Relaxed structures: Fm-3m Co2MnSi(211) on P4/nmm LaCuOS(101)

1 cell of Co2MnSi(211) on 1 of LaCuOS(101), with [01-1] along [010]; the film is strained by +0.6% and −3.2% in the plane and +1.4% along its normal. The learned potential PET-MAD placed the film on the substrate, for up to three pairs of terminations. DFT then relaxed up to 6 Å on each side of the interface, with the rest of the substrate held and the rest of the film rigid, and the same atoms of each slab alone.

The interface (22 Co, 12 Cu, 12 La, 11 Mn, 12 O, 12 S and 11 Si atoms), relaxed in r2SCAN+rVV10:
92
Lattice="3.9645 0 0 0 9.3466 0 0 0 48" pbc="T T F"
S 0.005 1.304 7.211
O 3.963 4.824 7.566
Cu 1.985 0.558 7.986
La 1.975 3.729 8.028
La 3.963 6.772 8.874
O 1.981 5.675 9.343
Cu 0.003 1.07 9.571
S 1.989 9.019 10.115
S 0.005 3.103 10.663
Cu 1.982 1.807 11.206
O 0 6.44 11.167
La 1.98 5.316 11.738
La 0 8.44 12.46
Cu 0 2.62 12.997
O 1.982 7.294 12.997
S 1.982 1.4 13.568
S 0 4.682 14.22
Cu 1.982 3.461 14.792
O 0 8.134 14.792
La 1.982 6.988 15.329
La 0 0.775 16.05
Cu 0 4.302 16.587
O 1.982 8.975 16.587
S 1.982 3.081 17.159
S 0 6.363 17.81
O 0 0.469 18.382
Cu 1.982 5.143 18.382
La 1.982 8.669 18.919
La 0 2.457 19.64
O 1.982 1.31 20.177
Cu 0 5.983 20.177
S 1.982 4.763 20.749
S 0 8.045 21.401
O 0 2.151 21.972
Cu 1.982 6.824 21.972
La 1.982 1.004 22.509
La 0 4.132 23.26
O 1.982 3.001 23.81
Cu 0 7.632 23.775
S 1.982 6.349 24.342
S 0 0.388 24.918
Cu 1.983 8.525 25.307
O 0 3.858 25.708
La 1.982 2.592 26.103
La 0.001 5.819 26.955
S 1.983 7.955 27.516
O 1.983 4.535 27.78
Cu 0 1.497 28.373
Mn 1.983 0.096 29.338
Co 1.983 2.439 29.377
Si 1.983 4.778 29.5
Co 1.983 7.061 29.514
Mn 0.001 3.221 30.465
Co 0 5.607 30.491
Si 0.001 7.895 30.642
Co 0 0.843 30.661
Si 1.983 1.655 31.705
Co 1.983 3.98 31.703
Mn 1.983 6.327 31.736
Co 1.983 8.683 31.732
Co 0.001 2.453 32.838
Si 0 4.768 32.836
Mn 0.001 0.098 32.889
Co 0.001 7.091 32.879
Co 1.983 0.86 34.009
Mn 1.983 3.208 34.004
Co 1.983 5.554 34.008
Si 1.983 7.881 34.019
Si 0.001 1.655 35.15
Co 0.001 3.992 35.15
Mn 0.001 6.329 35.15
Co 0.001 8.665 35.15
Mn 1.983 0.097 36.303
Co 1.983 2.434 36.303
Si 1.983 4.771 36.303
Co 1.983 7.107 36.303
Co 0.001 0.876 37.457
Mn 0.001 3.213 37.457
Co 0.001 5.55 37.457
Si 0.001 7.886 37.457
Si 1.983 1.655 38.611
Co 1.983 3.992 38.611
Mn 1.983 6.329 38.611
Co 1.983 8.665 38.611
Mn 0.001 0.097 39.764
Co 0.001 2.434 39.764
Si 0.001 4.771 39.764
Co 0.001 7.107 39.764
Co 1.983 0.876 40.918
Mn 1.983 3.213 40.918
Co 1.983 5.55 40.918
Si 1.983 7.886 40.918

The slab of P4/nmm LaCuOS(101) alone (12 Cu, 12 La, 12 O and 12 S atoms), relaxed in r2SCAN+rVV10:
48
Lattice="3.9645 0 0 0 9.3466 0 0 0 33.6" pbc="T T F"
S 0.005 1.304 6.529
O 3.963 4.824 6.884
Cu 1.985 0.558 7.304
La 1.975 3.729 7.346
La 3.963 6.772 8.192
O 1.981 5.675 8.661
Cu 0.003 1.07 8.889
S 1.989 9.019 9.433
S 0.005 3.103 9.981
Cu 1.982 1.807 10.524
O 0 6.44 10.485
La 1.98 5.316 11.056
La 0 8.44 11.778
Cu 0 2.62 12.315
O 1.982 7.294 12.315
S 1.982 1.4 12.886
S 0 4.682 13.538
Cu 1.982 3.461 14.11
O 0 8.134 14.11
La 1.982 6.988 14.647
La 0 0.775 15.368
Cu 0 4.302 15.905
O 1.982 8.975 15.905
S 1.982 3.081 16.477
S 0 6.363 17.128
O 0 0.469 17.7
Cu 1.982 5.143 17.7
La 1.982 8.669 18.237
La 0 2.457 18.958
O 1.982 1.31 19.495
Cu 0 5.983 19.495
S 1.982 4.763 20.067
S 0 8.045 20.718
O 0 2.151 21.29
Cu 1.982 6.824 21.29
La 1.982 1.004 21.827
La 0 4.141 22.558
O 1.982 3.011 23.13
Cu 3.963 7.65 23.101
S 1.982 6.342 23.625
S 0 0.445 24.186
Cu 1.98 8.332 24.745
O 3.964 3.777 24.969
La 1.982 2.668 25.416
La 3.963 5.703 26.316
Cu 3.962 8.855 26.28
O 1.981 4.601 26.768
S 1.98 8.162 27.087

The strained slab of Fm-3m Co2MnSi(211) alone (22 Co, 11 Mn and 11 Si atoms), relaxed in r2SCAN+rVV10:
44
Lattice="3.9645 0 0 0 9.3466 0 0 0 25.6" pbc="T T F"
Mn 1.977 9.069 7.023
Co 1.977 2.119 7.072
Co 1.977 6.658 7.114
Si 1.977 4.389 7.277
Co 3.959 0.536 8.189
Mn 3.959 2.894 8.178
Co 3.959 5.283 8.151
Si 3.959 7.567 8.226
Si 1.977 1.322 9.351
Co 1.977 3.64 9.424
Mn 1.977 5.999 9.386
Co 1.977 8.348 9.353
Co 3.959 2.124 10.5
Si 3.959 4.451 10.512
Co 3.959 6.769 10.521
Mn 3.959 9.12 10.497
Co 1.977 0.531 11.652
Mn 1.977 2.874 11.681
Co 1.977 5.232 11.675
Si 1.977 7.559 11.659
Si 3.959 1.331 12.8
Co 3.959 3.668 12.8
Mn 3.959 6.005 12.8
Co 3.959 8.341 12.8
Co 1.977 2.11 13.954
Si 1.977 4.447 13.954
Co 1.977 6.784 13.954
Mn 1.977 9.12 13.954
Co 3.959 0.552 15.107
Mn 3.959 2.889 15.107
Co 3.959 5.226 15.107
Si 3.959 7.562 15.107
Si 1.977 1.331 16.261
Co 1.977 3.668 16.261
Mn 1.977 6.005 16.261
Co 1.977 8.341 16.261
Co 3.959 2.11 17.415
Si 3.959 4.447 17.415
Co 3.959 6.784 17.415
Mn 3.959 9.12 17.415
Co 1.977 0.552 18.568
Mn 1.977 2.889 18.568
Co 1.977 5.226 18.568
Si 1.977 7.562 18.568

The slab of P4/nmm LaCuOS(101) alone (12 Cu, 12 La, 12 O and 12 S atoms), relaxed in r2SCAN+rVV10:
48
Lattice="3.9645 0 0 0 9.3466 0 0 0 33.6" pbc="T T F"
La 0.002 6.984 6.512
O 1.984 5.944 6.708
S 1.989 9.231 7.372
Cu 0.005 1.007 7.487
S 0.003 3.155 8.231
O 0.003 6.518 8.666
Cu 1.983 1.986 8.886
La 1.982 5.305 9.117
La 3.963 8.467 10.046
Cu 0.004 2.648 10.549
O 1.983 7.282 10.495
S 1.988 1.373 11.151
S 0 4.682 11.741
Cu 1.982 3.461 12.313
O 0 8.134 12.313
La 1.982 6.988 12.85
La 0 0.775 13.571
Cu 0 4.302 14.108
O 1.982 8.975 14.108
S 1.982 3.081 14.68
S 0 6.363 15.332
O 0 0.469 15.903
Cu 1.982 5.143 15.903
La 1.982 8.669 16.44
La 0 2.457 17.162
O 1.982 1.31 17.698
Cu 0 5.983 17.698
S 1.982 4.763 18.27
S 0 8.045 18.922
O 0 2.151 19.494
Cu 1.982 6.824 19.494
La 1.982 1.004 20.031
La 0 4.138 20.752
O 1.982 2.992 21.289
Cu 0 7.665 21.289
S 1.982 6.444 21.86
S 3.963 0.414 22.457
O 3.963 3.85 23.125
Cu 1.979 8.464 23.064
La 1.981 2.654 23.566
La 3.962 5.813 24.503
Cu 3.96 9.169 24.738
O 1.979 4.605 24.967
S 1.979 7.988 25.374
Cu 1.976 0.778 26.135
S 3.959 1.884 26.252
O 3.961 5.182 26.936
La 1.979 4.135 27.119
